Relaxed surfaces of BaIrZn2 (Cmcm)

Miller indices refer to the conventional cell with roughly a = 4.3 Å, b = 11.7 Å, c = 7.6 Å. A slab's termination, or an adsorbate's site, needn't be the most stable one. Unless it was free, the lattice is the bulk crystal's, which may come from another functional.

A (100) slab with C added as an adsorbate (8 Ba, 1 C, 8 Ir and 16 Zn atoms), relaxed in r2SCAN with the first 16 atoms held:
33
Lattice="7.5049 0 0 0 11.5733 0 0 0 22.1652" pbc="T T F"
Ba 5.629 0.534 6.637
Ba 1.876 11.039 6.637
Zn 4.093 3.389 6.672
Zn 7.164 3.389 6.672
Zn 0.341 8.184 6.672
Zn 3.412 8.184 6.672
Ir 1.876 2.3 6.899
Ir 5.629 9.274 6.899
Ba 1.876 5.116 8.46
Ba 5.629 6.457 8.46
Ir 5.629 3.249 8.612
Ir 1.876 8.325 8.612
Zn 0.479 2.059 8.961
Zn 3.274 2.059 8.961
Zn 4.231 9.514 8.961
Zn 7.026 9.514 8.961
Zn 4.247 3.677 10.725
Zn 7.008 3.688 10.721
Zn 3.298 7.814 10.673
Zn 0.524 7.96 10.771
Ir 5.612 8.94 11.04
Ba 5.617 0.612 11.124
Ir 1.872 2.547 11.073
Ba 1.846 10.977 11.104
Ir 5.631 3.431 12.787
Ir 2.035 8.127 12.882
Zn 0.283 2.23 12.97
Zn 3.462 2.257 12.969
Zn 7.051 9.238 13.048
Zn 4.215 9.336 13.048
Ba 1.845 5.05 13.131
Ba 5.608 6.334 13.188
C 0.637 7.711 13.915

A (100) slab with C added as an adsorbate (8 Ba, 1 C, 8 Ir and 16 Zn atoms), relaxed in r2SCAN with the first 16 atoms held:
33
Lattice="7.5049 0 0 0 11.5733 0 0 0 22.1652" pbc="T T F"
Ba 5.629 0.534 6.637
Ba 1.876 11.039 6.637
Zn 4.093 3.389 6.672
Zn 7.164 3.389 6.672
Zn 0.341 8.184 6.672
Zn 3.412 8.184 6.672
Ir 1.876 2.3 6.899
Ir 5.629 9.274 6.899
Ba 1.876 5.116 8.46
Ba 5.629 6.457 8.46
Ir 5.629 3.249 8.612
Ir 1.876 8.325 8.612
Zn 0.479 2.059 8.961
Zn 3.274 2.059 8.961
Zn 4.231 9.514 8.961
Zn 7.026 9.514 8.961
Zn 4.253 3.711 10.707
Zn 7.004 3.711 10.707
Zn 0.461 7.858 10.713
Zn 3.292 7.858 10.713
Ba 1.876 11.056 10.902
Ba 5.629 0.628 11.125
Ir 1.876 2.555 11.093
Ir 5.629 9.032 11.15
Ir 5.629 3.537 12.773
Ir 1.876 7.755 12.823
Zn 3.898 9.471 12.862
Zn 7.359 9.471 12.862
Zn 0.249 2.288 12.971
Zn 3.503 2.288 12.971
Ba 1.876 5.021 12.958
Ba 5.629 6.528 13.02
C 1.876 9.498 13.355

A (100) slab with O added as an adsorbate (8 Ba, 8 Ir, 1 O and 16 Zn atoms), relaxed in r2SCAN with the first 16 atoms held:
33
Lattice="7.5049 0 0 0 11.5733 0 0 0 22.1652" pbc="T T F"
Ba 5.629 0.534 6.637
Ba 1.876 11.039 6.637
Zn 4.093 3.389 6.672
Zn 7.164 3.389 6.672
Zn 0.341 8.184 6.672
Zn 3.412 8.184 6.672
Ir 1.876 2.3 6.899
Ir 5.629 9.274 6.899
Ba 1.876 5.116 8.46
Ba 5.629 6.457 8.46
Ir 5.629 3.249 8.612
Ir 1.876 8.325 8.612
Zn 0.479 2.059 8.961
Zn 3.274 2.059 8.961
Zn 4.231 9.514 8.961
Zn 7.026 9.514 8.961
Zn 4.183 3.669 10.684
Zn 6.914 3.739 10.746
Zn 0.591 7.835 10.746
Zn 3.322 7.904 10.684
Ir 1.801 2.669 11.053
Ir 5.704 8.905 11.053
Ba 5.669 0.537 11.216
Ba 1.835 11.036 11.217
O 3.752 0 12.711
Ir 5.421 3.527 12.79
Ir 2.085 8.046 12.79
Zn 3.416 1.947 12.932
Zn 0.17 2.499 12.945
Zn 7.335 9.073 12.945
Zn 4.089 9.626 12.932
Ba 1.978 5.137 13.052
Ba 5.526 6.436 13.052

A (100) slab (8 Ba, 8 Ir and 16 Zn atoms), relaxed in r2SCAN with the first 16 atoms held:
32
Lattice="7.5049 0 0 0 11.5733 0 0 0 22.1652" pbc="T T F"
Ba 5.629 0.534 6.637
Ba 1.876 11.039 6.637
Zn 4.093 3.389 6.672
Zn 7.164 3.389 6.672
Zn 0.341 8.184 6.672
Zn 3.412 8.184 6.672
Ir 1.876 2.3 6.899
Ir 5.629 9.274 6.899
Ba 1.876 5.116 8.46
Ba 5.629 6.457 8.46
Ir 5.629 3.249 8.612
Ir 1.876 8.325 8.612
Zn 0.479 2.059 8.961
Zn 3.274 2.059 8.961
Zn 4.231 9.514 8.961
Zn 7.026 9.514 8.961
Zn 4.23 3.716 10.703
Zn 7.029 3.717 10.702
Zn 0.478 7.856 10.702
Zn 3.276 7.856 10.701
Ir 1.877 2.549 11.059
Ir 5.629 9.023 11.059
Ba 5.631 0.668 11.216
Ba 1.879 10.904 11.22
Ir 5.631 3.511 12.759
Ir 1.879 8.059 12.759
Zn 0.33 2.388 12.996
Zn 3.427 2.387 12.995
Zn 4.083 9.181 12.997
Zn 7.179 9.182 12.996
Ba 1.885 5.228 13.06
Ba 5.637 6.341 13.057
